Relaxed structures from a DFT study of these cases:
- an O vacancy with added 2 H near the interface of amorphous HfO2 on amorphous In2O3
- an O vacancy near the interface of amorphous HfO2 on amorphous In2O3

They can include metastable forms and reference structures, such as a clean host or a free molecule. Learned potentials proposed many of the starting structures, and made any amorphous part.

A periodic cell (H2Hf40In52O157, charge +4), relaxed in r2SCAN:
251
Lattice="11 0 0 0 11 0 0 0 26.2338" pbc="T T T"
Hf 7.691 8.163 0.222
Hf 5.644 5.452 0.338
O 9.508 7.176 0.263
O 5.808 9.474 0.26
O 10.965 4.589 0.418
In 1.818 5.677 0.516
O 3.93 6.409 0.486
O 1.034 0.853 0.565
In 9.795 0.25 0.666
O 7.69 0.919 0.758
O 2.691 3.686 0.991
O 2.761 9.695 1.109
In 4.256 8.271 1.339
In 5.69 0.344 1.409
In 0.728 2.919 1.417
O 3.75 1.287 1.597
O 6.524 7.147 1.607
O 8.651 9.387 1.639
O 9.867 2.009 1.933
In 10.741 8.315 1.857
O 1.538 7.219 2.022
In 7.879 2.874 2.064
O 5.595 4.576 2.113
In 2.097 0.161 2.461
O 6.078 1.994 2.686
In 4.19 3.061 2.705
O 0.959 4.721 2.912
O 0.197 10.153 3.025
O 8.177 4.689 3.185
O 5.588 10.169 3.24
O 1.317 1.948 3.304
O 4.302 7.439 3.341
In 7.472 9.234 3.299
In 6.309 6.024 3.46
In 10.117 5.351 3.589
In 2.367 6.404 3.721
O 10.024 7.459 3.694
In 10.255 1.482 3.97
O 8.221 2 4.129
O 3.503 4.505 4.154
O 7.106 7.63 4.457
O 2.664 10.556 4.498
In 6.32 0.944 4.626
In 1.599 3.58 4.641
O 4.33 1.994 4.677
In 4.234 9.032 4.785
O 10.419 3.458 4.919
O 7.888 10.43 4.941
In 0.773 9.551 4.977
O 2.246 8.027 5.181
In 8.123 3.723 5.337
O 6.319 5.054 5.408
O 1.303 5.584 5.524
In 8.897 7.568 5.555
O 10.729 0.461 5.7
O 9.184 5.547 5.69
In 4.769 3.679 5.854
In 3.212 0.842 6.137
O 5.086 10.654 6.141
O 6.683 2.424 6.294
O 10.349 8.865 6.442
O 1.871 2.562 6.451
O 4.582 7.888 6.602
In 8.999 10.561 6.644
In 10.777 4.819 6.822
In 2.629 6.708 6.881
O 7.553 7.893 7.136
O 4.122 5.166 7.235
In 5.961 6.324 7.166
In 0.344 1.599 7.538
O 4.222 2.278 7.534
O 1.902 10.885 7.616
O 9.822 3.127 7.702
In 5.69 9.361 7.8
In 6.052 1.415 8.024
O 1.486 4.958 8.107
O 7.423 10.766 8.094
O 10.142 0.092 8.383
O 1.588 7.666 8.397
In 2.938 3.593 8.515
O 9.823 5.98 8.511
In 0.459 9.372 8.473
O 7.198 5.14 8.628
In 8.188 7.248 9.023
O 5.93 7.69 9.062
O 4.743 10.894 9.081
O 1.519 2.105 9.387
In 9.035 4.058 9.402
In 0.661 6.153 9.538
In 2.731 0.325 9.596
O 9.658 8.778 9.584
O 6.514 2.194 9.91
In 8.676 10.803 9.931
O 4.051 4.216 10.116
In 6.071 4.284 10.181
O 1.415 9.912 10.385
O 10.73 4.496 10.582
O 9.41 1.759 10.656
O 6.69 9.975 10.887
In 5.514 0.728 11.081
In 0.389 2.567 11.134
O 7.946 7.409 11.138
In 5.615 7.928 11.084
O 3.573 7.316 11.245
O 7.934 4.216 11.298
O 3.531 1.062 11.44
O 0.653 7.005 11.409
In 9.869 8.196 11.636
O 5.778 5.826 11.659
In 2.065 8.576 11.821
In 3.718 5.309 11.917
O 1.971 4.088 11.953
O 9.146 10.201 11.985
In 8.315 2.398 12.344
In 7.661 5.952 12.599
In 0.225 5.232 12.666
O 6.743 0.985 12.839
O 0.855 1.396 12.913
In 2.943 2.366 13.018
O 10.171 3.463 13.046
In 7.293 9.943 12.973
O 4.625 3.603 13.123
O 9.579 6.7 13.243
O 5.868 8.47 13.161
O 0.264 8.964 13.219
O 3.146 9.053 13.539
In 10.377 10.842 13.522
O 7.398 3.598 14.054
O 9.076 1.378 14.229
H 8.079 4.268 14.238
O 4.06 6.015 14.17
O 0.908 6.311 14.424
O 1.604 3.768 14.466
O 3.502 1.029 14.574
O 6.899 5.939 14.568
Hf 0.124 2.549 14.703
Hf 4.504 8.061 14.717
O 8.87 9.338 14.723
Hf 5.356 4.364 14.786
In 2.156 10.378 14.765
Hf 10.582 7.735 14.874
O 0.432 0.465 15.312
Hf 2.435 5.457 15.495
Hf 7.971 2.341 15.662
O 9.584 3.643 15.69
O 1.103 8.737 15.738
O 6.156 8.351 15.833
O 5.934 2.477 15.886
O 3.678 3.895 15.969
O 3.814 9.758 16.063
Hf 4.709 0.702 16.157
O 9.357 6.519 16.204
O 3.331 7.179 16.27
Hf 7.211 6.83 16.402
Hf 8.315 9.964 16.591
O 0.834 2.462 16.713
O 5.751 5.391 16.704
O 9.047 1.003 16.801
O 6.417 10.826 16.971
O 1.715 5.085 17.329
O 10.201 9.8 17.298
Hf 9.389 4.787 17.352
Hf 2.355 8.537 17.384
Hf 0.214 0.698 17.547
O 7.945 3.268 17.527
O 3.576 1.247 17.578
H 8.861 1.261 17.737
Hf 2.533 3.17 17.671
O 8.018 8.376 17.689
O 1.686 10.414 17.91
Hf 6.227 4.118 18.119
O 0.742 7.499 18.126
O 7.705 5.697 18.248
O 4.428 3.416 18.56
O 10.614 4.495 18.799
O 8.262 10.601 18.809
O 10.036 1.588 19.043
O 1.49 1.661 19.027
Hf 10.141 8.579 18.96
Hf 6.455 9.851 19.013
O 3.354 9.102 19.164
Hf 1.237 5.853 19.384
O 5.916 7.974 19.366
Hf 2.943 0.188 19.452
O 3.165 6.329 19.517
O 2.133 3.921 19.61
O 5.027 0.039 19.715
O 9.057 7.26 19.945
O 6.099 4.594 20.093
Hf 0.215 2.959 20.174
Hf 7.161 6.522 20.263
O 10.475 9.992 20.287
Hf 8.876 0.644 20.475
Hf 4.085 3.693 20.549
Hf 4.038 7.703 20.523
O 7.195 1.886 20.625
O 0.472 7.528 20.572
O 3.618 1.748 20.85
O 7.085 10.26 21.026
O 0.303 4.955 21.161
O 1.939 10.749 21.201
O 8.439 5.17 21.275
O 9.579 2.508 21.365
O 5.487 6.737 21.493
Hf 5.63 0.845 21.573
Hf 0.852 9.138 21.793
Hf 7.454 3.555 21.884
Hf 9.899 6.558 21.871
O 1.091 2.508 21.984
O 3.19 4.769 21.959
O 7.796 7.614 22.027
O 2.761 8.097 22.012
O 5.367 2.906 22.148
O 9.256 0.158 22.403
O 10.002 8.558 22.642
O 4.24 10.919 22.685
Hf 2.471 1.103 22.826
Hf 8.006 9.588 22.889
Hf 1.316 4.467 23.022
O 0.685 6.508 23.141
O 6.437 4.844 23.183
Hf 10.209 1.807 23.327
Hf 6.447 6.86 23.407
O 6.741 0.388 23.491
O 8.2 2.837 23.555
Hf 4.422 4.438 23.627
O 6.127 8.884 23.625
O 0.788 0.606 23.783
O 2.978 2.858 23.802
O 1.159 9.065 23.835
O 9.256 6.292 23.897
O 4.526 6.481 23.921
O 10.752 3.685 24
Hf 2.603 7.34 24.007
O 2.491 5.249 24.505
Hf 4.998 10.334 24.535
Hf 10.453 7.911 24.697
O 3.12 0.467 24.836
O 8.544 9.026 24.783
O 3.508 8.937 24.929
O 9.332 1.159 25.053
Hf 7.4 1.816 25.136
In 9.387 4.774 25.346
O 6.9 6.571 25.393
O 4.991 3.88 25.487
O 5.463 1.134 25.595
O 1.252 7.362 25.59
Hf 1.762 10.136 25.575
In 3.532 2.266 25.881
O 7.783 3.666 26.222
O 10.854 9.518 26.221

A periodic cell (H2Hf40In52O157, charge +4), relaxed in r2SCAN:
251
Lattice="11 0 0 0 11 0 0 0 26.2338" pbc="T T T"
O 10.867 9.534 -0.002
Hf 7.7 8.207 0.199
O 5.845 9.519 0.239
Hf 5.594 5.497 0.301
O 9.512 7.194 0.251
O 10.955 4.608 0.422
In 1.798 5.702 0.537
O 3.895 6.462 0.51
In 9.808 0.27 0.633
O 1.059 0.855 0.569
O 7.705 0.933 0.742
O 2.695 3.703 0.987
O 2.786 9.682 1.147
In 5.709 0.375 1.387
In 0.738 2.927 1.404
In 4.335 8.309 1.366
O 3.76 1.296 1.587
O 6.491 7.247 1.63
O 8.665 9.399 1.641
O 9.89 2.013 1.91
In 10.718 8.346 1.866
In 7.904 2.877 2.018
O 5.585 4.62 2.075
O 1.474 7.216 2.063
In 2.119 0.167 2.468
O 6.088 2.032 2.663
In 4.198 3.081 2.673
O 0.962 4.71 2.905
O 0.197 10.179 3.053
O 8.186 4.69 3.159
O 5.599 10.168 3.209
O 1.326 1.942 3.301
In 7.469 9.195 3.284
In 6.31 6.032 3.438
O 4.293 7.436 3.36
In 10.127 5.369 3.564
In 2.372 6.407 3.723
O 9.973 7.474 3.692
In 10.271 1.443 3.942
O 8.24 1.968 4.079
O 3.504 4.497 4.14
O 7.073 7.624 4.489
O 2.676 10.536 4.498
In 6.336 0.928 4.574
O 4.332 1.97 4.644
In 1.6 3.569 4.628
In 4.243 9.017 4.795
O 10.418 3.439 4.903
O 7.898 10.4 4.928
In 0.782 9.542 4.989
O 2.248 8.019 5.208
In 8.137 3.708 5.268
O 6.326 5.032 5.37
O 1.301 5.574 5.508
In 8.882 7.557 5.565
O 10.73 0.447 5.703
O 9.185 5.536 5.669
In 4.779 3.656 5.809
In 3.225 0.825 6.117
O 5.109 10.64 6.127
O 6.698 2.413 6.23
O 1.88 2.546 6.445
O 10.354 8.84 6.458
O 4.598 7.862 6.608
In 9.008 10.546 6.635
In 10.774 4.787 6.793
In 2.629 6.679 6.88
In 5.973 6.285 7.125
O 4.127 5.137 7.194
O 7.545 7.866 7.167
In 0.356 1.56 7.527
O 4.24 2.246 7.497
O 1.899 10.843 7.595
O 9.845 3.085 7.684
In 5.731 9.319 7.773
In 6.075 1.374 7.928
O 1.487 4.943 8.081
O 7.44 10.743 8.071
O 10.16 0.05 8.397
O 1.639 7.638 8.441
In 2.928 3.554 8.452
O 9.831 5.944 8.486
In 0.449 9.314 8.478
O 7.21 5.132 8.579
In 8.195 7.186 9.044
O 4.738 10.836 9.023
O 5.902 7.671 9.09
O 1.535 2.07 9.366
In 9.08 4.002 9.384
In 0.651 6.122 9.528
In 2.72 0.275 9.565
O 9.661 8.717 9.615
O 6.508 2.171 9.816
In 8.712 10.822 9.947
O 4.069 4.229 10.02
In 6.101 4.247 10.114
O 1.444 9.845 10.384
O 10.761 4.487 10.572
O 9.416 1.791 10.666
In 5.502 0.672 10.908
O 6.834 10.078 10.888
In 0.429 2.558 11.132
In 5.732 7.788 11.099
O 7.967 4.206 11.218
O 7.931 7.276 11.185
O 3.553 0.979 11.406
O 0.693 6.979 11.416
O 5.805 5.69 11.674
In 9.83 8.135 11.666
O 3.707 7.282 11.843
O 2 3.991 11.924
In 3.761 5.113 11.897
In 2.043 8.567 11.873
O 9.197 10.204 11.991
In 8.418 2.555 12.4
In 0.295 5.238 12.684
In 7.698 5.734 12.749
O 6.636 1.065 12.802
O 0.902 1.364 12.89
In 2.948 2.253 13.027
O 10.28 3.491 13.03
O 5.857 8.59 13.028
In 7.363 9.943 12.996
O 4.727 3.337 13.111
O 0.201 8.899 13.24
H 6.008 1.62 13.306
O 9.571 6.659 13.266
In 10.412 10.842 13.536
O 3.083 9.053 13.618
O 3.921 5.671 14.05
O 9.11 1.471 14.094
O 7.375 3.708 14.071
Hf 4.419 7.658 14.179
O 1.653 3.718 14.436
O 6.524 6.2 14.456
O 0.864 6.257 14.52
O 3.635 0.969 14.587
Hf 0.16 2.538 14.722
O 8.712 9.467 14.7
Hf 5.409 4.244 14.769
Hf 10.587 7.724 14.902
In 2.24 10.39 14.907
O 0.474 0.452 15.285
Hf 2.435 5.356 15.533
Hf 8.111 2.505 15.654
O 9.749 3.754 15.732
O 5.718 8.332 15.66
O 1.083 8.752 15.75
O 6.032 2.5 15.99
O 3.68 3.773 16.001
O 3.282 7.213 16.001
O 9.19 6.625 16.154
H 5.21 8.97 16.208
Hf 4.717 0.8 16.288
Hf 7.086 6.912 16.367
O 3.745 9.92 16.398
O 9.126 1.036 16.596
O 5.737 5.365 16.649
Hf 8.354 10.169 16.622
O 0.875 2.421 16.715
O 6.355 10.849 17.029
Hf 2.401 8.542 17.338
O 10.151 9.681 17.28
Hf 9.393 4.909 17.358
O 1.776 5.083 17.386
O 8.024 3.408 17.528
O 7.527 8.521 17.488
Hf 0.088 0.74 17.567
O 3.536 1.285 17.696
Hf 2.529 3.138 17.741
O 1.524 10.352 18.004
Hf 6.248 4.147 18.104
O 0.795 7.457 18.132
O 7.634 5.818 18.199
O 4.443 3.47 18.574
O 10.622 4.559 18.802
O 8.327 10.523 18.823
Hf 10.314 8.644 19.043
Hf 6.474 9.834 18.993
O 10.016 1.644 19.073
O 1.441 1.663 19.055
O 3.266 9.042 19.202
Hf 2.886 0.157 19.445
Hf 1.278 5.861 19.41
O 5.86 7.999 19.431
O 3.23 6.262 19.589
O 2.124 3.913 19.658
O 4.98 10.982 19.71
O 9.06 7.369 19.84
O 6.139 4.633 20.082
Hf 0.192 2.993 20.178
Hf 7.169 6.57 20.245
Hf 8.851 0.691 20.443
O 10.542 10.069 20.358
O 7.174 1.922 20.582
Hf 4.095 3.741 20.552
O 0.509 7.578 20.603
Hf 4.043 7.698 20.568
O 3.631 1.775 20.826
O 7.078 10.308 21.019
O 0.308 5.011 21.18
O 8.455 5.234 21.25
O 1.984 10.765 21.247
O 9.543 2.584 21.366
Hf 5.597 0.869 21.507
O 5.516 6.732 21.534
Hf 7.474 3.588 21.849
Hf 9.903 6.614 21.874
Hf 0.89 9.183 21.856
O 1.068 2.539 21.997
O 3.192 4.798 21.986
O 7.828 7.667 21.989
O 5.374 2.946 22.126
O 2.779 8.095 22.076
O 9.236 0.219 22.378
O 10.023 8.607 22.661
O 4.261 10.967 22.693
Hf 2.473 1.136 22.831
Hf 8.007 9.642 22.878
Hf 1.313 4.505 23.036
O 6.474 4.85 23.198
O 0.643 6.535 23.198
Hf 10.211 1.843 23.301
Hf 6.526 6.862 23.408
O 6.763 0.388 23.512
O 8.192 2.848 23.531
Hf 4.448 4.459 23.618
O 6.147 8.884 23.624
O 0.781 0.614 23.745
O 2.986 2.885 23.812
O 9.192 6.333 23.874
O 1.189 9.078 23.88
O 10.742 3.72 24.005
O 4.591 6.48 23.991
Hf 2.649 7.356 24.058
O 2.499 5.278 24.516
Hf 5.025 10.36 24.519
Hf 10.468 7.93 24.703
O 3.117 0.472 24.838
O 8.56 9.063 24.78
O 9.35 1.185 25.035
O 3.548 8.953 24.958
Hf 7.412 1.825 25.104
In 9.38 4.808 25.336
O 6.919 6.59 25.425
O 4.984 3.902 25.491
O 5.466 1.168 25.583
O 1.27 7.395 25.619
Hf 1.797 10.132 25.613
In 3.534 2.279 25.87
O 7.803 3.669 26.2

A periodic cell (H2Hf40In52O157, charge +4), relaxed in HSE06:
251
Lattice="11 0 0 0 11 0 0 0 26.2338" pbc="T T T"
O 10.864 9.534 0.018
Hf 7.701 8.191 0.229
Hf 5.558 5.536 0.308
O 9.505 7.216 0.294
O 5.807 9.517 0.271
O 10.96 4.57 0.408
In 1.776 5.68 0.548
O 3.856 6.482 0.51
In 9.806 0.264 0.644
O 1.043 0.863 0.581
O 7.709 0.912 0.748
O 2.685 3.691 0.989
O 2.757 9.7 1.146
In 5.705 0.384 1.397
In 0.732 2.914 1.416
In 4.286 8.322 1.36
O 3.76 1.307 1.602
O 6.462 7.21 1.604
O 8.645 9.392 1.673
O 9.888 1.988 1.935
In 10.722 8.337 1.883
In 7.917 2.868 2.018
O 5.563 4.645 2.079
O 1.462 7.184 2.068
In 2.105 0.173 2.472
O 6.096 2.05 2.651
In 4.206 3.096 2.67
O 0.938 4.689 2.904
O 0.221 10.14 3.06
O 8.197 4.69 3.154
O 5.614 10.222 3.239
O 1.308 1.938 3.314
In 7.47 9.263 3.323
In 6.356 6.039 3.414
O 4.27 7.503 3.354
In 10.131 5.364 3.575
In 2.374 6.424 3.728
O 10.009 7.448 3.71
In 10.261 1.486 3.977
O 8.234 2.006 4.09
O 3.485 4.51 4.128
O 7.132 7.63 4.442
O 2.667 10.555 4.515
In 6.326 0.971 4.577
O 4.337 2.01 4.646
In 1.601 3.578 4.62
In 4.222 9.049 4.805
O 10.42 3.456 4.921
In 0.781 9.554 4.995
O 7.881 10.455 4.954
O 2.243 8.028 5.216
In 8.111 3.741 5.256
O 6.314 5.066 5.355
O 1.306 5.576 5.508
In 8.902 7.546 5.561
O 10.715 0.457 5.707
O 9.186 5.529 5.686
In 4.768 3.696 5.803
In 3.222 0.857 6.115
O 5.091 10.675 6.136
O 6.685 2.454 6.227
O 1.864 2.544 6.43
O 10.343 8.858 6.443
O 4.611 7.904 6.608
In 9.007 10.55 6.644
In 10.783 4.775 6.79
In 2.622 6.691 6.873
In 5.972 6.321 7.111
O 4.129 5.182 7.175
O 7.553 7.859 7.153
In 0.364 1.558 7.538
O 4.234 2.29 7.484
O 1.899 10.864 7.609
O 9.882 3.096 7.724
In 5.725 9.357 7.777
In 6.064 1.397 7.909
O 1.491 4.947 8.081
O 7.436 10.77 8.059
O 10.162 0.048 8.401
O 1.607 7.637 8.412
In 2.928 3.568 8.465
O 9.827 5.948 8.492
In 0.458 9.329 8.489
O 7.198 5.173 8.577
In 8.195 7.207 9.033
O 4.741 10.873 9.014
O 5.919 7.729 9.096
O 1.549 2.074 9.373
In 9.093 4.041 9.383
In 0.646 6.128 9.513
In 2.731 0.284 9.572
O 9.67 8.719 9.615
O 6.485 2.203 9.785
O 4.078 4.271 10.002
In 8.722 10.831 9.952
In 6.106 4.264 10.092
O 1.497 9.822 10.37
O 10.779 4.485 10.565
O 9.431 1.774 10.692
In 5.519 0.708 10.893
O 6.861 10.142 10.876
In 0.433 2.56 11.13
In 5.726 7.754 11.096
O 7.975 4.205 11.199
O 7.931 7.274 11.172
O 3.576 0.999 11.394
O 0.686 6.979 11.397
O 5.814 5.676 11.668
In 9.825 8.13 11.659
O 3.706 7.258 11.843
O 2.008 3.988 11.925
In 3.772 5.092 11.9
In 2.045 8.544 11.866
O 9.202 10.181 11.994
In 8.443 2.571 12.395
In 0.311 5.234 12.662
In 7.704 5.733 12.736
O 6.654 1.076 12.792
O 0.899 1.364 12.877
In 2.949 2.239 13.025
O 10.297 3.503 13.027
O 5.844 8.606 12.993
In 7.355 9.952 12.973
O 4.713 3.34 13.102
O 9.573 6.651 13.244
O 0.192 8.892 13.236
H 6.039 1.619 13.314
In 10.399 10.835 13.536
O 3.068 9.039 13.603
O 3.934 5.666 14.05
O 9.131 1.485 14.081
O 7.388 3.718 14.051
Hf 4.418 7.654 14.162
O 1.671 3.701 14.438
O 6.535 6.204 14.437
O 0.874 6.237 14.497
O 3.611 0.952 14.581
Hf 0.17 2.528 14.712
O 8.674 9.504 14.695
Hf 5.417 4.234 14.755
Hf 10.599 7.694 14.876
In 2.23 10.369 14.896
O 0.474 0.435 15.265
Hf 2.446 5.34 15.525
Hf 8.115 2.498 15.63
O 5.714 8.32 15.643
O 9.755 3.74 15.734
O 1.066 8.735 15.749
O 6.036 2.452 15.912
O 3.699 3.772 16.002
O 3.274 7.209 15.983
O 9.193 6.612 16.145
H 5.219 8.961 16.19
Hf 4.709 0.785 16.271
Hf 7.092 6.909 16.353
O 3.731 9.909 16.376
O 9.124 1.035 16.583
O 5.762 5.351 16.627
Hf 8.347 10.172 16.632
O 0.89 2.398 16.702
O 6.336 10.828 17.027
Hf 2.396 8.537 17.328
O 10.14 9.692 17.311
Hf 9.389 4.894 17.35
O 1.788 5.067 17.379
O 7.999 3.408 17.499
O 7.516 8.516 17.48
Hf 0.089 0.728 17.563
O 3.553 1.276 17.698
Hf 2.537 3.124 17.735
O 1.527 10.344 18.005
Hf 6.251 4.165 18.114
O 0.799 7.447 18.138
O 7.637 5.817 18.198
O 4.454 3.468 18.575
O 10.623 4.544 18.789
O 8.296 10.543 18.82
O 1.449 1.656 19.045
Hf 6.463 9.826 18.994
O 10.027 1.622 19.078
Hf 10.32 8.624 19.056
O 3.278 9.036 19.183
Hf 2.886 0.149 19.446
Hf 1.28 5.844 19.403
O 5.864 7.991 19.445
O 2.131 3.901 19.65
O 3.22 6.268 19.593
O 4.979 10.965 19.733
O 9.049 7.372 19.859
O 6.141 4.635 20.09
Hf 0.197 2.979 20.175
Hf 7.17 6.569 20.269
Hf 8.852 0.676 20.45
O 10.535 10.05 20.366
O 7.179 1.913 20.608
Hf 4.099 3.722 20.553
O 0.499 7.566 20.605
Hf 4.035 7.701 20.568
O 3.636 1.76 20.833
O 7.083 10.298 21.028
O 0.31 4.99 21.169
O 1.986 10.747 21.249
O 8.457 5.223 21.26
O 9.557 2.552 21.369
Hf 5.608 0.853 21.52
O 5.505 6.741 21.54
Hf 7.468 3.584 21.866
Hf 9.909 6.599 21.89
Hf 0.884 9.168 21.87
O 1.078 2.522 21.991
O 3.2 4.778 21.982
O 7.825 7.638 22.026
O 5.377 2.938 22.126
O 2.771 8.098 22.079
O 9.236 0.195 22.385
O 10.018 8.581 22.676
O 4.264 10.973 22.712
Hf 2.485 1.133 22.826
Hf 8.002 9.627 22.892
Hf 1.323 4.489 23.021
O 6.463 4.853 23.195
O 0.676 6.523 23.163
Hf 10.218 1.815 23.3
Hf 6.481 6.868 23.42
O 6.762 0.375 23.523
O 8.2 2.837 23.54
Hf 4.44 4.448 23.627
O 6.133 8.889 23.628
O 0.797 0.595 23.745
O 2.995 2.875 23.814
O 9.256 6.297 23.911
O 1.166 9.057 23.9
O 10.759 3.688 23.99
O 4.568 6.473 24.004
Hf 2.619 7.344 24.066
O 2.498 5.261 24.502
Hf 5.012 10.355 24.537
Hf 10.454 7.917 24.727
O 8.542 9.034 24.792
O 3.121 0.487 24.853
O 9.359 1.159 25.036
O 3.515 8.963 24.959
Hf 7.425 1.8 25.113
In 9.403 4.736 25.312
O 6.906 6.591 25.421
O 4.983 3.913 25.502
O 5.472 1.163 25.596
O 1.238 7.342 25.617
Hf 1.779 10.159 25.604
In 3.549 2.286 25.88
O 7.85 3.621 26.203

A periodic cell (H2Hf40In52O157, charge +4), relaxed in HSE06:
251
Lattice="11 0 0 0 11 0 0 0 26.2338" pbc="T T T"
O 10.869 9.531 0.022
Hf 7.705 8.184 0.247
Hf 5.564 5.533 0.332
O 9.51 7.223 0.314
O 5.801 9.509 0.281
O 10.968 4.567 0.41
O 3.862 6.479 0.523
O 1.042 0.866 0.582
In 1.782 5.681 0.561
In 9.81 0.26 0.662
O 7.71 0.907 0.76
O 2.69 3.692 0.998
O 2.759 9.708 1.14
In 5.705 0.38 1.409
In 0.735 2.915 1.423
In 4.276 8.321 1.375
O 3.762 1.309 1.61
O 6.468 7.198 1.614
O 8.641 9.398 1.686
O 9.884 1.992 1.945
In 10.725 8.337 1.896
In 7.913 2.872 2.04
O 5.569 4.64 2.099
O 1.478 7.198 2.068
In 2.102 0.175 2.474
O 6.095 2.045 2.664
In 4.207 3.096 2.687
O 0.94 4.705 2.907
O 0.219 10.145 3.059
O 8.194 4.694 3.169
O 5.608 10.225 3.249
O 1.311 1.947 3.315
In 7.465 9.274 3.338
In 6.363 6.037 3.435
O 4.269 7.513 3.369
In 10.128 5.366 3.587
In 2.37 6.437 3.741
O 10.018 7.452 3.724
In 10.26 1.506 3.986
O 8.229 2.019 4.114
O 3.489 4.519 4.139
O 7.138 7.635 4.445
O 2.66 10.571 4.518
In 6.316 0.98 4.601
In 1.603 3.59 4.623
O 4.34 2.022 4.664
In 4.212 9.061 4.82
O 10.425 3.471 4.921
In 0.773 9.573 5.003
O 7.859 10.467 4.974
O 2.236 8.046 5.223
In 8.11 3.745 5.291
O 6.314 5.072 5.381
O 1.312 5.59 5.515
In 8.901 7.552 5.577
O 10.701 0.47 5.709
O 9.185 5.535 5.695
In 4.761 3.709 5.828
In 3.212 0.871 6.127
O 5.073 10.676 6.151
O 6.681 2.453 6.262
O 1.854 2.557 6.43
O 10.329 8.882 6.446
O 4.593 7.91 6.628
In 8.986 10.569 6.657
In 10.79 4.795 6.794
In 2.62 6.715 6.889
In 5.965 6.333 7.144
O 4.125 5.194 7.203
O 7.548 7.864 7.152
In 0.346 1.583 7.536
O 4.221 2.306 7.503
O 1.881 10.889 7.606
O 9.858 3.126 7.713
In 5.697 9.365 7.803
In 6.047 1.42 7.956
O 1.492 4.964 8.086
O 7.412 10.777 8.1
O 10.132 0.081 8.397
O 1.564 7.663 8.399
In 2.935 3.597 8.502
O 9.806 5.992 8.494
In 0.422 9.358 8.48
O 7.18 5.168 8.612
O 4.715 10.89 9.03
In 8.16 7.243 9.061
O 5.951 7.739 9.112
O 1.527 2.104 9.373
In 9.06 4.095 9.36
In 0.635 6.143 9.509
In 2.703 0.317 9.571
O 9.623 8.762 9.618
O 6.478 2.19 9.848
In 8.678 10.821 9.96
O 4.078 4.231 10.064
In 6.092 4.274 10.154
O 1.428 9.883 10.357
O 10.756 4.485 10.542
O 9.406 1.745 10.707
In 5.482 0.692 10.932
O 6.741 10.051 10.933
In 0.4 2.566 11.125
In 5.663 7.811 11.135
O 7.974 4.234 11.209
O 7.907 7.32 11.218
O 3.608 7.268 11.348
O 3.543 1.039 11.397
O 0.625 7.002 11.379
O 5.808 5.728 11.713
In 9.806 8.154 11.664
In 2.047 8.528 11.752
O 1.995 4.073 11.92
In 3.75 5.221 11.909
O 9.12 10.18 11.998
In 8.424 2.576 12.378
In 0.29 5.248 12.638
In 7.699 5.768 12.744
O 6.627 1.016 12.827
O 0.889 1.367 12.867
In 2.941 2.322 13
O 10.3 3.5 13.009
In 7.303 9.884 13.011
O 4.652 3.489 13.128
O 5.763 8.554 13.142
O 0.164 8.919 13.23
O 9.586 6.645 13.252
H 6.071 1.55 13.414
O 3.001 8.975 13.527
In 10.346 10.841 13.511
O 7.366 3.663 14.016
O 9.124 1.485 14.055
O 4.006 5.899 14.105
O 1.696 3.69 14.433
O 3.557 0.962 14.519
O 0.917 6.243 14.462
Hf 4.36 7.899 14.534
O 6.736 6.121 14.576
Hf 0.178 2.522 14.689
O 8.665 9.488 14.719
Hf 5.454 4.3 14.759
In 2.144 10.377 14.755
Hf 10.614 7.666 14.856
O 0.436 0.434 15.246
Hf 2.468 5.338 15.511
Hf 8.104 2.469 15.592
O 9.761 3.708 15.708
O 1.051 8.733 15.734
O 6.026 2.335 15.826
O 5.871 8.286 15.871
O 3.745 3.813 15.988
O 3.732 9.76 16.057
Hf 4.696 0.714 16.159
O 9.305 6.565 16.211
O 3.258 7.149 16.177
H 5.843 9.146 16.346
Hf 7.208 6.848 16.454
O 9.134 1.033 16.562
O 0.924 2.393 16.679
O 5.796 5.331 16.698
Hf 8.394 10.169 16.658
O 6.268 10.618 16.947
Hf 2.366 8.572 17.329
Hf 9.436 4.815 17.351
O 1.775 5.025 17.355
O 10.188 9.759 17.377
O 7.988 3.366 17.466
Hf 0.121 0.737 17.554
O 3.592 1.216 17.615
O 7.762 8.475 17.599
Hf 2.577 3.112 17.711
O 1.611 10.402 17.946
O 0.814 7.45 18.138
Hf 6.279 4.135 18.159
O 7.712 5.75 18.258
O 4.487 3.397 18.586
O 10.654 4.508 18.805
O 8.208 10.707 18.773
O 1.502 1.666 19.028
Hf 10.285 8.559 19.043
Hf 6.476 9.811 19.022
O 10.074 1.615 19.085
O 3.325 9.06 19.146
Hf 2.922 0.161 19.448
Hf 1.302 5.827 19.394
O 5.895 7.953 19.419
O 2.169 3.897 19.637
O 3.229 6.269 19.593
O 5.011 10.972 19.74
O 9.059 7.324 19.935
O 6.132 4.624 20.126
Hf 0.237 2.964 20.186
Hf 7.175 6.547 20.309
O 10.495 10.006 20.33
Hf 8.873 0.683 20.447
O 7.192 1.909 20.637
Hf 4.113 3.698 20.564
O 0.504 7.549 20.592
Hf 4.044 7.707 20.551
O 3.65 1.74 20.849
O 7.109 10.264 21.029
O 0.338 4.97 21.167
O 1.97 10.74 21.225
O 8.469 5.192 21.29
O 9.586 2.53 21.377
O 5.497 6.764 21.548
Hf 5.635 0.838 21.554
Hf 7.471 3.571 21.899
Hf 9.924 6.572 21.9
Hf 0.878 9.153 21.854
O 1.108 2.508 21.996
O 3.215 4.76 21.987
O 7.824 7.612 22.061
O 2.772 8.103 22.056
O 5.383 2.916 22.156
O 9.254 0.176 22.386
O 10.021 8.56 22.675
O 4.264 10.947 22.711
Hf 2.499 1.117 22.831
Hf 8.019 9.61 22.897
Hf 1.341 4.473 23.027
O 0.705 6.512 23.147
O 6.457 4.857 23.197
Hf 10.228 1.793 23.312
Hf 6.46 6.875 23.442
O 6.763 0.379 23.507
O 8.221 2.839 23.565
Hf 4.441 4.439 23.643
O 6.14 8.895 23.639
O 0.811 0.582 23.755
O 3.001 2.862 23.823
O 9.293 6.279 23.934
O 1.163 9.049 23.889
O 10.778 3.666 23.993
O 4.554 6.472 24.004
Hf 2.61 7.337 24.053
O 2.504 5.25 24.509
Hf 5.009 10.345 24.55
Hf 10.455 7.911 24.738
O 8.546 9.023 24.8
O 3.13 0.485 24.859
O 3.508 8.959 24.949
O 9.36 1.136 25.042
Hf 7.431 1.792 25.131
In 9.414 4.707 25.311
O 6.906 6.587 25.43
O 4.991 3.91 25.517
O 5.479 1.153 25.601
O 1.241 7.333 25.613
Hf 1.776 10.156 25.597
In 3.552 2.283 25.892
O 7.857 3.608 26.215
